Relaxed structures from a DFT study of SiPh(OMe)3 adsorbed on TiN(111), with a full layer of O in the places of the next N, and H on one O in three

They can include metastable forms and reference structures, such as a clean host or a free molecule. Learned potentials proposed many of the starting structures, and made any amorphous part.

A slab (C9H21N63O45SiTi84), relaxed in vdW-DF2 with the first 84 atoms held:
223
Lattice="14.0279 0 0 -7.014 12.1485 0 0 0 34.8432" pbc="T T F"
O 4.676 0 5.124
O 1.669 0.579 5.124
O 12.692 1.157 5.124
O 9.686 1.736 5.124
O 6.68 2.314 5.124
O 3.674 2.892 5.124
O 0.668 3.471 5.124
O -2.338 4.049 5.124
O 8.684 4.628 5.124
O 5.678 5.206 5.124
O 2.672 5.785 5.124
O -0.334 6.364 5.124
O -3.34 6.942 5.124
O 7.682 7.52 5.124
O 4.676 8.099 5.124
O 1.67 8.677 5.124
O -1.336 9.256 5.124
O -4.342 9.835 5.124
O 6.68 10.413 5.124
O 3.674 10.992 5.124
O 0.668 11.57 5.124
Ti 9.352 0 6.098
Ti 6.346 0.579 6.098
Ti 3.34 1.157 6.098
Ti 0.334 1.736 6.098
Ti 11.356 2.314 6.098
Ti 8.35 2.892 6.098
Ti 5.344 3.471 6.098
Ti 2.338 4.049 6.098
Ti -0.668 4.628 6.098
Ti 10.354 5.206 6.098
Ti 7.348 5.785 6.098
Ti 4.342 6.364 6.098
Ti 1.336 6.942 6.098
Ti -1.67 7.52 6.098
Ti -4.676 8.099 6.098
Ti 6.346 8.677 6.098
Ti 3.34 9.256 6.098
Ti 0.334 9.835 6.098
Ti -2.672 10.413 6.098
Ti -5.678 10.992 6.098
Ti 5.344 11.57 6.098
N 0 0 7.348
N 11.022 0.579 7.348
N 8.016 1.157 7.348
N 5.01 1.736 7.348
N 2.005 2.314 7.348
N -1.002 2.892 7.348
N 10.02 3.471 7.348
N 7.014 4.049 7.348
N 4.008 4.628 7.348
N 1.002 5.206 7.348
N -2.004 5.785 7.348
N 9.018 6.364 7.348
N 6.013 6.942 7.348
N 3.006 7.52 7.348
N 0 8.099 7.348
N -3.006 8.677 7.348
N 8.016 9.256 7.348
N 5.01 9.835 7.348
N 2.005 10.413 7.348
N -1.002 10.992 7.348
N -4.008 11.57 7.348
Ti 4.676 0 8.597
Ti 1.669 0.579 8.597
Ti 12.692 1.157 8.597
Ti 9.686 1.736 8.597
Ti 6.68 2.314 8.597
Ti 3.674 2.892 8.597
Ti 0.668 3.471 8.597
Ti -2.338 4.049 8.597
Ti 8.684 4.628 8.597
Ti 5.678 5.206 8.597
Ti 2.672 5.785 8.597
Ti -0.334 6.364 8.597
Ti -3.34 6.942 8.597
Ti 7.682 7.52 8.597
Ti 4.676 8.099 8.597
Ti 1.67 8.677 8.597
Ti -1.336 9.256 8.597
Ti -4.342 9.835 8.597
Ti 6.68 10.413 8.597
Ti 3.674 10.992 8.597
Ti 0.668 11.57 8.597
N 9.35 0.002 9.848
N 0.334 1.738 9.849
N 11.363 2.316 9.849
N -0.666 4.624 9.849
N 1.334 6.944 9.849
N -1.664 7.521 9.849
N 3.348 9.255 9.848
N 0.334 9.829 9.848
N 5.348 11.564 9.848
N 6.353 0.579 9.851
N 3.344 1.151 9.852
N 8.351 2.888 9.85
N 5.343 3.473 9.852
N 2.347 4.05 9.851
N 10.351 5.209 9.851
N 7.354 5.786 9.854
N 4.345 6.358 9.851
N 9.352 8.094 9.851
N 6.346 8.678 9.851
N -2.673 10.415 9.851
N -5.67 10.991 9.851
Ti 11.028 0.576 11.084
Ti 8.02 1.157 11.129
Ti 5.019 1.731 11.101
Ti 2.012 2.311 11.095
Ti -0.996 2.893 11.126
Ti 10.024 3.471 11.093
Ti 7.02 4.047 11.101
Ti 4.015 4.627 11.13
Ti 1.009 5.204 11.093
Ti -2.001 5.785 11.093
Ti 9.024 6.363 11.129
Ti 6.017 6.941 11.101
Ti 3.009 7.518 11.095
Ti 0.002 8.097 11.125
Ti -3.003 8.675 11.095
Ti 8.019 9.252 11.1
Ti 5.015 9.832 11.127
Ti 2.007 10.408 11.085
Ti -0.998 10.991 11.095
Ti -4.003 11.568 11.129
Ti -7.006 12.147 11.093
N 3.685 10.983 12.35
N 1.684 0.569 12.364
N 12.698 1.165 12.357
N 9.682 1.732 12.358
N 6.695 2.303 12.372
N 3.681 2.9 12.368
N 0.664 3.466 12.361
N -2.328 4.041 12.361
N 8.689 4.634 12.37
N 5.672 5.201 12.369
N 2.684 5.775 12.365
N -0.329 6.372 12.363
N -3.349 6.936 12.366
N 7.688 7.516 12.373
N 4.685 8.107 12.367
N 1.663 8.67 12.358
N -1.326 9.245 12.362
N -4.336 9.843 12.367
N 6.674 10.405 12.365
N 0.671 11.576 12.36
N -2.338 12.144 12.37
Ti 6.268 0.549 13.6
Ti 3.361 1.246 13.582
Ti 0.407 1.674 13.574
Ti 11.271 2.276 13.577
Ti 8.368 2.975 13.595
Ti 5.421 3.408 13.582
Ti 2.248 4.016 13.584
Ti -0.649 4.716 13.575
Ti 10.428 5.139 13.579
Ti 7.26 5.756 13.584
Ti 4.36 6.456 13.582
Ti 1.41 6.878 13.575
Ti -1.76 7.486 13.577
Ti -4.656 8.191 13.582
Ti 6.413 8.624 13.606
Ti 3.263 9.227 13.568
Ti 0.36 9.921 13.569
Ti -2.594 10.35 13.577
Ti -5.765 10.962 13.581
Ti 5.366 11.654 13.572
Ti 2.408 12.086 13.558
O 0.004 -0.001 14.602
O 11.025 0.569 14.595
O 5.017 1.731 14.615
O 2.008 2.31 14.611
O 10.032 3.464 14.609
O 7.022 4.048 14.612
O 1.006 5.204 14.61
O -1.997 5.78 14.609
O 6.014 6.94 14.616
O 3.007 7.521 14.606
O -2.998 8.674 14.608
O 8.024 9.257 14.613
O 2.008 10.406 14.598
O -0.991 10.981 14.61
O 8.051 1.147 14.722
O -0.997 2.888 14.683
O 4.012 4.625 14.724
O 9.024 6.36 14.724
O 0.003 8.093 14.721
O 4.998 9.857 14.713
O -4.002 11.565 14.723
H 8.236 1.05 15.68
H -0.991 2.9 15.658
H 4.019 4.618 15.693
H 9.021 6.362 15.694
H -0.019 8.068 15.69
H 4.844 10.003 15.673
H -4.004 11.556 15.693
H 0.498 10.717 16.813
H 2.461 8.818 17.111
H 4.142 8.274 17.228
O 3.91 10.329 17.305
H 6.777 0.053 17.448
O 8.848 0.091 17.358
C 3.414 8.984 17.616
C 0.587 11.498 17.568
C 12.924 0.667 17.831
C 11.541 0.947 17.82
H 0.898 1.466 17.812
C -0.16 1.699 17.833
C 11.133 2.297 17.798
H 10.078 2.543 17.751
C -0.582 3.036 17.831
C 12.075 3.333 17.806
H 0.148 3.836 17.824
H -2.282 4.365 17.766
H 6.252 11.787 17.819
Si 3.291 11.715 17.987
H 0.559 11.065 18.57
H 3.307 8.865 18.694
O 3.038 11.286 19.576
H 8.651 0.518 20.33
C 9.613 0.068 20.594
H 10.351 0.863 20.735
H 2.491 11.659 21.523
